Relaxed structures from a DFT study of gaseous PdOF; name: fluorooxopalladium

They can include metastable forms and fragments. An ion may have rearranged or come apart. Learned potentials proposed many of the starting structures.

The neutral form of PdOF (1 F, 1 O and 1 Pd atoms, quartet), relaxed in ωB97X-D3(BJ):
3
pbc="F F F"
Pd -0.03 -0.036 -0.014
O -1.098 -1.341 -0.471
F 1.128 1.377 0.485

The cation of PdOF (1 F, 1 O and 1 Pd atoms, charge +1, triplet), relaxed in ωB97X-D3(BJ):
3
pbc="F F F"
Pd -0.007 -0.009 -0.003
O -1.083 -1.327 -0.485
F 1.09 1.336 0.488

The anion of PdOF (1 F, 1 O and 1 Pd atoms, charge -1, triplet), relaxed in ωB97X-D3(BJ):
3
pbc="F F F"
Pd 0.011 0.05 -0.04
O 0.293 1.442 -1.117
F -0.304 -1.492 1.158
